Relaxed structures: CaScNH2

In CaScNH2, every Sc atom was replaced by Y, In or Lu. Each began in the structure of CaScNH2, and the atoms and the lattice relaxed within its symmetry.

CaYNH2 (P-6m2), held on the lattice of CaScNH2, relaxed in PBE+D3(BJ) (VASP):
{"group": "P-6m2", "cell": {"a": 3.477, "c": 8.612}, "sites": [["Ca", "1f", "2/3", "1/3", 0.5], ["H", "2g", 0, 0, 0.3639], ["N", "1a", 0, 0, 0], ["Y", "1c", "1/3", "2/3", 0]]}
